Relaxed surfaces of ScZr2N3 (I4/mmm)

Miller indices refer to the conventional cell with roughly a = 3.2 Å, c = 13.7 Å. A slab's termination, or an adsorbate's site, needn't be the most stable one. Unless it was free, the lattice is the bulk crystal's, which may come from another functional.

A (001) slab (6 N, 2 Sc and 4 Zr atoms), relaxed in r2SCAN:
12
Lattice="3.224 0 0 0 3.224 0 0 0 26.3201" pbc="T T F"
N 0 0 7.472
Zr 1.612 1.612 7.611
N 1.612 1.612 9.718
Sc 0 0 9.779
N 0 0 12.034
Zr 1.612 1.612 11.983
Zr 0 0 14.337
N 1.612 1.612 14.286
Sc 1.612 1.612 16.541
N 0 0 16.602
Zr 0 0 18.709
N 1.612 1.612 18.848

A (110) slab (15 N, 5 Sc and 10 Zr atoms), relaxed in r2SCAN:
30
Lattice="4.5594 0 0 -2.2797 6.8219 0 0 0 24.1188" pbc="T T F"
N 2.28 0 7.529
N 0 2.258 7.472
N 2.28 4.564 7.472
Sc 0 0 7.586
Zr 2.28 2.25 7.61
Zr 0 4.572 7.61
N 0 0 9.767
Sc 2.28 0 9.8
N 2.28 2.237 9.761
Zr 0 2.258 9.799
N 0 4.584 9.761
Zr 2.28 4.563 9.799
Sc 0 0 12.059
N 2.28 0 12.059
N 0 2.229 12.059
Zr 2.28 2.25 12.059
Zr 0 4.572 12.059
N 2.28 4.593 12.059
Sc 2.28 0 14.319
Zr 0 2.258 14.32
Zr 2.28 4.563 14.32
N 0 0 14.352
N 2.28 2.237 14.358
N 0 4.584 14.358
Sc 0 0 16.533
Zr 2.28 2.25 16.509
Zr 0 4.572 16.509
N 2.28 0 16.59
N 0 2.258 16.647
N 2.28 4.564 16.647
